Relaxed structures from a DFT study of Rh on C's site in C (Fd-3m)

They can include metastable forms and reference structures, such as a clean host or a free molecule. Learned potentials proposed many of the starting structures, and made any amorphous part.

A periodic cell (C255Rh, charge -1, net moment 2 μB), relaxed in HSE06:
256
Lattice="-7.0907 7.0907 7.0907 7.0907 -7.0907 7.0907 7.0907 7.0907 -7.0907" pbc="T T T"
C 6.201 6.204 -6.201
C 7.083 5.323 -5.318
C 5.316 7.091 -5.316
C 6.201 4.432 -4.432
C 9.704 4.475 -4.432
C 4.431 6.205 -4.431
C 10.583 3.592 -3.567
C 3.546 3.545 -3.544
C 7.087 3.546 -3.547
C 5.316 5.318 -3.546
C 8.838 5.342 -3.549
C 3.549 7.095 -3.544
C 2.663 2.66 -2.656
C 9.74 2.662 -2.663
C 4.432 4.43 -2.66
C 7.971 4.435 -2.662
C 2.668 6.214 -2.659
C 6.202 6.205 -2.661
C 4.433 7.979 -2.66
C 3.547 1.773 -1.772
C 5.319 3.538 -1.779
C 8.859 3.545 -1.775
C 1.789 3.552 -1.761
C 3.549 5.321 -1.773
C 7.089 5.314 -1.778
C 1.775 7.095 -1.773
C 5.318 7.09 -1.775
C 3.544 8.864 -1.775
C 10.608 1.761 -1.745
C 2.664 0.888 -0.882
C 6.203 0.886 -0.887
C 9.724 0.886 -0.861
C 4.433 2.657 -0.887
C 7.973 2.656 -0.886
C 2.668 4.436 -0.881
C 6.203 4.417 -0.9
C 0.89 6.214 -0.881
C 4.433 6.201 -0.892
C 7.98 6.199 -0.895
C 2.655 7.979 -0.892
C 6.205 7.974 -0.891
C 4.428 9.751 -0.891
C 2.653 11.526 -0.895
C 0.929 2.659 -0.841
C -0.001 0.002 0.004
C 3.546 0.005 -0.002
C 7.087 0 0.003
C 10.63 -0.005 0.01
C 1.796 1.777 0.025
C 5.318 1.772 0
C 8.85 1.769 0.013
C 3.551 3.544 0.004
C 7.091 3.538 -0.004
C 0.009 3.555 0.02
C 1.776 5.322 0.005
C 5.321 5.293 -0.024
C 8.867 5.313 -0.004
C -0.002 7.097 0.004
C 3.545 7.091 -0.003
C 7.097 7.079 -0.016
C 1.747 8.867 -0.024
C 5.315 8.86 -0.004
C 3.533 10.643 -0.016
C 1.767 12.413 -0.004
C 6.204 6.159 0.843
C 2.613 9.75 0.843
C 2.653 -0.877 0.883
C 6.201 -0.884 0.885
C 9.746 -0.89 0.892
C 0.889 0.89 0.892
C 4.433 0.887 0.888
C 7.969 0.886 0.894
C 11.521 0.885 0.89
C -0.884 2.662 0.893
C 2.672 2.658 0.901
C 6.204 2.656 0.886
C 9.749 2.656 0.89
C 0.891 4.437 0.898
C 4.435 4.426 0.883
C 7.982 4.42 0.881
C -0.888 6.218 0.901
C 2.661 6.207 0.889
C 0.88 7.981 0.883
C 4.43 7.976 0.878
C 0.874 11.528 0.881
C 5.339 7.039 1.726
C 3.493 8.885 1.726
C 3.533 -1.756 1.766
C 7.087 -1.773 1.776
C 10.635 -1.775 1.776
C 1.768 0.006 1.774
C 5.317 0.001 1.773
C 8.86 0 1.776
C 0 1.775 1.776
C 3.552 1.774 1.78
C 7.087 1.771 1.776
C 10.636 1.771 1.774
C -1.771 3.546 1.776
C 1.777 3.546 1.78
C 5.319 3.542 1.773
C 8.867 3.538 1.773
C 0 5.323 1.78
C 3.547 5.315 1.774
C 7.1 5.298 1.763
C -1.772 7.098 1.78
C 1.769 7.093 1.774
C -0.004 8.865 1.773
C -1.775 10.633 1.776
C 1.752 10.646 1.763
C 6.383 7.761 2.48
C 4.215 9.929 2.48
C 6.197 -2.654 2.666
C 9.752 -2.658 2.662
C 0.872 -0.873 2.66
C 4.428 -0.882 2.658
C 7.978 -0.884 2.662
C -0.89 0.889 2.661
C 2.659 0.888 2.661
C 6.203 0.887 2.661
C 9.75 0.886 2.66
C -2.656 2.656 2.661
C 0.886 2.659 2.662
C 4.434 2.658 2.662
C 7.977 2.656 2.659
C -0.887 4.432 2.662
C 2.658 4.429 2.662
C 6.207 4.425 2.656
C -2.658 6.205 2.661
C 0.883 6.204 2.662
C 4.435 6.195 2.656
C 8.02 6.159 2.659
C -0.888 7.98 2.662
C 2.649 7.981 2.656
C -2.659 9.748 2.661
C 0.879 9.753 2.656
C 5.315 -1.769 3.548
C -0.008 0.007 3.544
C 3.544 0.002 3.545
C 7.09 0.001 3.546
C -1.773 1.773 3.546
C 1.772 1.773 3.547
C 5.318 1.772 3.545
C 8.863 1.772 3.545
C -3.539 3.538 3.544
C -0.004 3.542 3.548
C 3.545 3.544 3.547
C 7.091 3.542 3.544
C -1.773 5.318 3.547
C 1.759 5.305 3.549
C 5.319 5.313 3.544
C 8.887 5.293 3.542
C 7.137 7.039 3.524
C -3.544 7.09 3.545
C -0.002 7.091 3.547
C -1.773 8.864 3.545
C 1.767 8.865 3.544
C 7.13 -3.506 3.576
C 8.881 -1.755 3.55
C 3.517 7.063 3.558
C 4.43 -2.651 4.433
C 8.011 -2.624 4.438
C 2.655 -0.881 4.43
C 6.205 -0.882 4.435
C 0.885 0.888 4.431
C 4.433 0.888 4.43
C 7.975 0.887 4.43
C -0.888 2.658 4.432
C 2.659 2.658 4.432
C 6.201 2.658 4.429
C 9.75 2.657 4.43
C -2.658 4.43 4.431
C 0.879 4.425 4.432
C 4.43 4.428 4.433
C 7.98 4.426 4.428
C -4.427 6.201 4.43
C -0.888 6.205 4.432
C 2.633 6.179 4.432
C 6.207 6.195 4.428
C -2.658 7.979 4.43
C 0.883 7.976 4.433
C -0.888 9.747 4.429
C 6.383 -4.253 4.648
C 4.312 7.858 4.551
C 3.545 -1.769 5.318
C 7.097 -1.756 5.33
C 1.775 0.001 5.314
C 5.318 0.002 5.319
C -0.001 1.772 5.317
C 3.549 1.772 5.314
C 7.083 1.774 5.311
C -1.774 3.545 5.317
C 1.769 3.542 5.319
C 5.316 3.544 5.318
C 8.859 3.544 5.312
C -3.545 5.321 5.314
C -0.004 5.315 5.319
C 3.54 5.308 5.323
C 7.089 5.315 5.316
C -5.315 7.091 5.318
C -1.774 7.095 5.314
C 1.762 7.085 5.323
C 5.305 7.063 5.346
C -0.002 8.862 5.318
C 7.137 -5.296 5.37
C 5.339 -3.499 5.37
C 6.207 -6.2 6.214
C 4.435 -4.429 6.214
C 2.661 -2.661 6.202
C 4.433 -0.881 6.208
C 2.668 0.887 6.195
C 6.202 0.888 6.204
C 0.887 2.656 6.202
C 4.431 2.658 6.204
C 7.962 2.658 6.191
C -0.89 4.433 6.202
C 2.655 4.426 6.208
C 6.201 4.429 6.205
C -2.659 6.214 6.195
C 0.88 6.201 6.208
C 4.431 6.179 6.23
C 6.204 -2.616 6.25
C 5.319 -5.317 7.096
C 3.547 -3.546 7.094
C 5.321 -1.749 7.116
C 3.549 0.001 7.088
C 1.79 1.768 7.073
C 5.316 1.773 7.091
C -0.004 3.542 7.091
C 3.544 3.542 7.094
C 7.083 3.546 7.086
C -1.778 5.336 7.073
C 1.768 5.314 7.095
C 5.314 5.305 7.104
C 0.921 0.88 7.942
C -2.666 4.467 7.942
C 4.435 -2.656 7.983
C 2.668 -0.892 7.973
C 4.432 0.888 7.979
C -0.893 2.652 7.973
C 2.661 2.656 7.976
C 6.201 2.659 7.977
C 0.882 4.428 7.981
C 4.431 4.425 7.984
C 0.039 1.742 8.824
C -1.804 3.585 8.824
C 3.551 -1.777 8.865
C 1.789 -0.012 8.857
C 3.546 1.772 8.864
C 1.772 3.542 8.867
C 2.663 0.883 9.749
C 2.672 -2.673 9.751
C 0.891 2.652 9.757
Rh -1.724 1.821 10.587
C 1.776 1.77 10.639
C 0.894 0.886 11.523
C 0.884 -0.884 13.293

A periodic cell (C255Rh, charge -1), relaxed in HSE06:
256
Lattice="-7.0907 7.0907 7.0907 7.0907 -7.0907 7.0907 7.0907 7.0907 -7.0907" pbc="T T T"
C 7.077 5.329 -5.319
C 6.198 4.436 -4.431
C 4.43 6.206 -4.431
C 3.547 3.546 -3.544
C 7.082 3.55 -3.546
C 5.314 5.321 -3.544
C 3.548 7.094 -3.543
C 2.664 2.658 -2.657
C 9.73 2.675 -2.661
C 4.431 4.433 -2.658
C 7.963 4.442 -2.66
C 2.665 6.211 -2.657
C 6.198 6.209 -2.657
C 4.432 7.978 -2.656
C 2.663 9.744 -2.657
C 3.548 1.773 -1.773
C 7.087 1.772 -1.773
C 10.612 1.765 -1.757
C 1.781 3.549 -1.768
C 5.317 3.54 -1.777
C 8.852 3.549 -1.772
C 3.547 5.322 -1.77
C 7.085 5.317 -1.775
C 1.776 7.093 -1.77
C 5.316 7.092 -1.768
C 3.546 8.862 -1.768
C 2.664 0.888 -0.885
C 6.203 0.887 -0.887
C 9.728 0.888 -0.869
C 0.907 2.657 -0.869
C 4.432 2.658 -0.887
C 7.971 2.658 -0.885
C 2.663 4.434 -0.883
C 6.202 4.42 -0.896
C 0.888 6.209 -0.883
C 4.434 6.204 -0.882
C 2.658 7.98 -0.882
C 3.544 0.008 -0.003
C 7.087 0.001 0.002
C 10.632 -0.004 0.004
C 1.783 1.776 0.009
C 5.317 1.773 0
C 8.852 1.769 0.009
C 0.003 3.549 0.004
C 3.547 3.544 0.002
C 7.09 3.537 -0.003
C 1.775 5.321 0.004
C 5.323 5.295 -0.016
C -0.002 7.093 0.002
C 3.549 7.095 0.014
C 1.749 8.869 -0.016
C 2.649 -0.87 0.882
C 6.201 -0.88 0.885
C 9.747 -0.888 0.89
C 13.289 -0.884 0.886
C 0.883 0.892 0.886
C 4.431 0.89 0.887
C 7.971 0.886 0.892
C 11.521 0.885 0.885
C -0.886 2.66 0.885
C 2.664 2.659 0.892
C 6.204 2.656 0.887
C 9.752 2.653 0.886
C 0.888 4.434 0.89
C 4.434 4.425 0.885
C 7.986 4.415 0.882
C -0.887 6.209 0.892
C 2.661 6.207 0.894
C 6.215 6.159 0.853
C 0.88 7.98 0.885
C 4.441 7.987 0.904
C 2.613 9.761 0.853
C 0.869 11.532 0.882
C 5.361 7.024 1.75
C 3.479 8.907 1.75
C 7.087 -1.767 1.777
C 10.636 -1.773 1.775
C 3.523 -1.743 1.768
C 1.761 0.013 1.772
C 5.316 0.005 1.773
C 8.862 0 1.775
C 12.405 0.003 1.772
C -0.003 1.776 1.772
C 3.546 1.775 1.776
C 7.089 1.77 1.776
C 10.638 1.769 1.772
C -1.77 3.543 1.772
C 1.773 3.545 1.775
C 5.319 3.54 1.773
C 8.874 3.533 1.772
C -0.001 5.319 1.775
C 3.548 5.313 1.777
C 7.112 5.288 1.768
C -1.771 7.092 1.776
C 1.767 7.094 1.777
C -0.006 8.865 1.773
C -1.776 10.635 1.776
C 1.742 10.658 1.768
C 9.753 -2.657 2.661
C 2.583 -2.583 2.666
C 6.195 -2.643 2.663
C 0.859 -0.859 2.66
C 4.424 -0.875 2.658
C 7.978 -0.882 2.661
C -0.894 0.893 2.66
C 2.654 0.892 2.659
C 6.203 0.888 2.66
C 9.751 0.885 2.66
C -2.653 2.652 2.66
C 0.884 2.66 2.66
C 4.432 2.658 2.66
C 7.981 2.653 2.659
C -0.886 4.43 2.66
C 2.657 4.428 2.661
C 6.211 4.42 2.658
C -2.654 6.2 2.659
C 0.882 6.202 2.661
C 4.44 6.189 2.663
C -0.888 7.977 2.66
C 2.643 7.986 2.663
C -2.658 9.749 2.66
C 0.874 9.757 2.658
C 3.449 -3.45 3.532
C 5.31 -1.762 3.548
C 8.874 -1.761 3.548
C 1.726 -1.727 3.543
C -0.015 0.015 3.545
C 3.54 0.008 3.545
C 7.091 0.002 3.547
C -1.773 1.773 3.547
C 1.769 1.776 3.547
C 5.317 1.773 3.545
C 8.866 1.769 3.547
C -3.531 3.531 3.545
C -0.004 3.542 3.548
C 3.544 3.543 3.547
C 7.095 3.538 3.545
C -1.77 5.315 3.547
C 1.76 5.306 3.548
C 5.325 5.307 3.548
C -3.538 7.086 3.545
C -0.002 7.09 3.547
C -1.773 8.863 3.545
C 1.761 8.871 3.548
C 7.115 -3.52 3.561
C 3.52 7.066 3.561
C 4.416 -2.64 4.43
C 7.998 -2.637 4.433
C 2.648 -0.873 4.43
C 6.203 -0.881 4.433
C 0.881 0.892 4.433
C 4.432 0.889 4.429
C 7.977 0.886 4.433
C -0.888 2.658 4.435
C 2.657 2.659 4.433
C 6.203 2.656 4.429
C -2.654 4.427 4.433
C 0.879 4.425 4.433
C 4.432 4.426 4.433
C 7.987 4.418 4.43
C -4.418 6.194 4.43
C -0.887 6.203 4.433
C 2.637 6.183 4.433
C 6.219 6.185 4.43
C -2.657 7.978 4.429
C 0.88 7.978 4.433
C -0.89 9.749 4.429
C 6.296 -4.34 4.53
C 4.339 7.885 4.53
C 7.114 -5.311 5.334
C 5.325 -3.522 5.334
C 3.541 -1.762 5.319
C 7.094 -1.764 5.322
C 1.773 0.005 5.316
C 5.318 0.003 5.318
C -0.002 1.774 5.322
C 3.55 1.773 5.314
C 7.085 1.773 5.314
C -1.772 3.544 5.322
C 1.769 3.543 5.321
C 5.317 3.542 5.318
C 8.862 3.54 5.316
C -3.541 5.319 5.316
C -0.003 5.315 5.321
C 3.541 5.309 5.322
C 7.094 5.307 5.319
C -5.308 7.087 5.319
C -1.773 7.096 5.314
C 1.763 7.087 5.322
C 5.31 7.067 5.334
C 4.432 -4.432 6.201
C 2.658 -2.659 6.202
C 6.202 -2.638 6.222
C 0.89 -0.891 6.198
C 4.433 -0.881 6.206
C -0.885 0.884 6.209
C 2.67 0.888 6.195
C 6.203 0.887 6.204
C -2.662 2.661 6.209
C 0.886 2.656 6.209
C 4.432 2.658 6.204
C 7.965 2.657 6.195
C -4.437 4.436 6.198
C -0.89 4.432 6.209
C 2.656 4.427 6.208
C 6.202 4.426 6.206
C -2.658 6.216 6.195
C 0.881 6.202 6.208
C 4.433 6.183 6.222
C 7.087 -7.088 7.088
C 5.317 -5.318 7.087
C 3.548 -3.548 7.088
C 1.778 -1.778 7.089
C 5.321 -1.762 7.1
C 0.011 -0.011 7.08
C 3.553 0 7.088
C -1.773 1.773 7.101
C 1.795 1.767 7.074
C 5.317 1.773 7.091
C -0.005 3.541 7.104
C 3.546 3.543 7.093
C 7.082 3.546 7.088
C -3.557 3.557 7.08
C -5.324 5.324 7.089
C -1.779 5.341 7.074
C 1.769 5.315 7.095
C 5.314 5.307 7.1
C 0.931 0.875 7.944
C -2.671 4.477 7.944
C 4.437 -2.662 7.976
C 2.675 -0.896 7.973
C 4.434 0.886 7.978
C -0.897 2.649 7.994
C 2.665 2.656 7.976
C 6.201 2.659 7.978
C 0.883 4.429 7.985
C 4.431 4.427 7.983
C 0.066 1.729 8.84
C -1.817 3.612 8.84
C 3.557 -1.783 8.862
C 1.802 -0.022 8.859
C 3.55 1.771 8.864
C 1.777 3.542 8.868
C -0.616 0.615 9.611
C -2.93 2.93 9.611
C 2.67 0.879 9.749
C 2.686 -2.686 9.751
C 0.962 -0.962 9.757
C 0.901 2.65 9.754
Rh -1.773 1.773 10.393
C 1.818 -1.818 10.634
C 0.095 -0.096 10.623
C 1.783 1.765 10.639
C 0.905 0.871 11.521
C 0.886 -0.886 13.293
C -0.888 0.887 13.292

A periodic cell (C255Rh, charge +1), relaxed in DD-r2SCAN (17.3% exact exchange):
256
Lattice="-7.0916 7.0916 7.0916 7.0916 -7.0916 7.0916 7.0916 7.0916 -7.0916" pbc="T T T"
C 6.201 6.204 -6.2
C 7.086 5.322 -5.318
C 5.317 7.091 -5.315
C 6.202 4.432 -4.432
C 4.431 6.205 -4.43
C 3.548 3.546 -3.544
C 7.087 3.546 -3.546
C 5.318 5.319 -3.545
C 3.548 7.095 -3.544
C 2.665 2.662 -2.656
C 4.433 4.432 -2.659
C 7.973 4.434 -2.662
C 2.667 6.214 -2.658
C 6.204 6.205 -2.661
C 4.433 7.98 -2.66
C 3.548 1.774 -1.772
C 7.087 1.772 -1.772
C 5.318 3.542 -1.776
C 8.859 3.546 -1.773
C 1.788 3.554 -1.764
C 3.549 5.322 -1.773
C 7.09 5.316 -1.777
C 1.775 7.096 -1.773
C 5.319 7.091 -1.776
C 3.544 8.865 -1.776
C 10.596 1.76 -1.732
C 2.663 0.889 -0.885
C 6.202 0.887 -0.886
C 9.716 0.879 -0.852
C 0.919 2.667 -0.852
C 4.433 2.659 -0.886
C 7.973 2.656 -0.885
C 2.668 4.437 -0.881
C 6.205 4.423 -0.895
C 0.89 6.214 -0.881
C 4.434 6.204 -0.89
C 2.657 7.981 -0.89
C -0.001 0 0.005
C 3.545 0.005 -0.003
C 7.086 0 0.003
C 10.628 -0.008 0.017
C 1.787 1.775 0.016
C 5.318 1.773 0
C 8.848 1.77 0.016
C 3.549 3.545 0.003
C 7.09 3.541 -0.002
C 0.007 3.554 0.017
C 1.775 5.322 0.004
C 5.32 5.303 -0.015
C -0.002 7.096 0.003
C 3.545 7.092 -0.004
C 1.756 8.867 -0.015
C 2.653 -0.877 0.882
C 6.201 -0.882 0.885
C 9.745 -0.892 0.896
C 0.887 0.889 0.891
C 4.431 0.889 0.887
C 7.968 0.886 0.896
C 11.52 0.884 0.894
C -0.885 2.662 0.894
C 2.667 2.66 0.896
C 6.204 2.657 0.887
C 9.748 2.656 0.891
C 0.89 4.437 0.896
C 4.434 4.428 0.885
C 7.982 4.423 0.882
C -0.887 6.214 0.896
C 2.661 6.207 0.889
C 6.212 6.172 0.853
C 0.881 7.981 0.885
C 4.433 7.98 0.873
C 2.625 9.759 0.853
C 0.876 11.529 0.882
C 5.33 7.051 1.733
C 3.504 8.877 1.733
C 3.536 -1.757 1.765
C 7.09 -1.769 1.773
C 10.637 -1.776 1.778
C 1.769 0.005 1.774
C 5.317 0.003 1.773
C 8.86 0 1.778
C -0.001 1.774 1.777
C 3.548 1.774 1.777
C 7.087 1.772 1.777
C 10.636 1.772 1.777
C -1.773 3.546 1.777
C 1.775 3.545 1.778
C 5.319 3.542 1.773
C 8.866 3.541 1.774
C -0.002 5.322 1.778
C 3.545 5.314 1.773
C 7.099 5.302 1.765
C -1.773 7.095 1.777
C 1.767 7.092 1.773
C -0.004 8.865 1.773
C -1.775 10.634 1.777
C 1.755 10.646 1.765
C 9.754 -2.658 2.663
C 2.625 -2.626 2.652
C 6.202 -2.645 2.662
C 0.876 -0.878 2.659
C 4.428 -0.879 2.657
C 7.978 -0.882 2.663
C -0.889 0.888 2.661
C 2.658 0.889 2.66
C 6.202 0.888 2.661
C 9.75 0.887 2.662
C -2.659 2.658 2.661
C 0.885 2.659 2.662
C 4.433 2.658 2.661
C 7.977 2.657 2.66
C -0.888 4.432 2.662
C 2.657 4.428 2.663
C 6.207 4.425 2.657
C -2.658 6.205 2.66
C 0.881 6.204 2.663
C 4.433 6.191 2.662
C -0.889 7.98 2.661
C 2.644 7.98 2.662
C -2.659 9.749 2.661
C 0.878 9.754 2.657
C 3.504 -3.505 3.533
C 1.756 -1.757 3.544
C 5.318 -1.763 3.546
C 8.879 -1.757 3.549
C -0.005 0.004 3.545
C 3.544 0.003 3.545
C 7.091 0.003 3.547
C -1.774 1.773 3.546
C 1.772 1.773 3.546
C 5.318 1.773 3.546
C 8.863 1.773 3.546
C -3.543 3.542 3.545
C -0.005 3.542 3.547
C 3.544 3.542 3.547
C 7.091 3.542 3.545
C -1.774 5.319 3.546
C 1.756 5.303 3.549
C 5.318 5.309 3.546
C -3.544 7.091 3.545
C -0.004 7.091 3.547
C -1.774 8.864 3.546
C 1.762 8.864 3.546
C 7.131 -3.505 3.559
C 3.504 7.051 3.559
C 4.433 -2.645 4.431
C 8.01 -2.626 4.44
C 2.657 -0.882 4.43
C 6.207 -0.879 4.435
C 0.885 0.887 4.43
C 4.433 0.888 4.431
C 7.977 0.889 4.432
C -0.889 2.658 4.431
C 2.658 2.657 4.432
C 6.202 2.658 4.431
C 9.75 2.659 4.43
C -2.66 4.432 4.43
C 0.876 4.423 4.433
C 4.428 4.425 4.435
C 7.978 4.428 4.43
C -4.429 6.204 4.43
C -0.89 6.205 4.432
C 2.625 6.172 4.44
C 6.202 6.191 4.431
C -2.659 7.98 4.431
C 0.878 7.975 4.435
C -0.889 9.749 4.431
C 2.644 9.749 4.431
C 6.362 -4.275 4.59
C 4.273 7.82 4.59
C 3.545 -1.769 5.319
C 7.099 -1.757 5.327
C 1.775 0 5.314
C 5.319 0.003 5.32
C -0.001 1.772 5.316
C 3.548 1.772 5.315
C 7.087 1.774 5.315
C -1.775 3.546 5.316
C 1.769 3.541 5.319
C 5.317 3.542 5.32
C 8.86 3.545 5.314
C -3.547 5.322 5.314
C -0.006 5.316 5.319
C 3.536 5.302 5.327
C 7.09 5.314 5.319
C -5.316 7.092 5.319
C -1.775 7.095 5.315
C 1.755 7.083 5.327
C 7.131 -5.306 5.36
C 5.33 -3.505 5.36
C 5.305 7.051 5.36
C 6.202 -6.203 6.22
C 4.433 -4.435 6.22
C 2.66 -2.662 6.203
C 6.212 -2.626 6.239
C 0.89 -0.892 6.196
C 4.434 -0.882 6.207
C -0.885 0.884 6.198
C 2.667 0.886 6.197
C 6.204 0.889 6.206
C -2.663 2.662 6.198
C 0.887 2.656 6.201
C 4.431 2.657 6.206
C 7.968 2.66 6.197
C -4.439 4.437 6.196
C -0.891 4.434 6.201
C 2.653 4.423 6.211
C 6.201 4.428 6.207
C -2.661 6.214 6.197
C 0.876 6.2 6.211
C 4.423 6.172 6.239
C 5.318 -5.319 7.102
C 3.545 -3.546 7.096
C 1.775 -1.777 7.088
C 5.32 -1.757 7.108
C 0.007 -0.008 7.076
C 3.549 0 7.089
C -1.774 1.773 7.082
C 1.787 1.77 7.076
C 5.318 1.773 7.092
C -0.001 3.546 7.088
C 3.545 3.541 7.095
C 7.086 3.545 7.089
C -3.555 3.554 7.076
C -5.324 5.322 7.088
C -1.777 5.334 7.076
C 1.768 5.315 7.096
C 5.315 5.303 7.108
C 0.919 0.879 7.945
C -2.668 4.466 7.945
C 4.434 -2.658 7.983
C 2.668 -0.892 7.973
C 4.433 0.887 7.978
C -0.89 2.657 7.964
C 2.663 2.656 7.977
C 6.202 2.659 7.978
C 0.883 4.43 7.981
C 4.43 4.423 7.987
C 0.039 1.76 8.824
C -1.787 3.586 8.824
C 3.549 -1.776 8.865
C 1.788 -0.008 8.857
C 3.548 1.772 8.864
C 1.776 3.546 8.865
C -0.73 0.729 9.594
C -2.818 2.817 9.594
C 0.919 -0.92 9.744
C 2.665 0.884 9.749
C 2.667 -2.668 9.751
C 0.9 2.657 9.754
C 1.787 -1.789 10.635
C 0.039 -0.041 10.625
Rh -1.774 1.773 10.638
C 1.781 1.773 10.638
C 0.9 0.889 11.522
C 0.883 -0.884 13.295
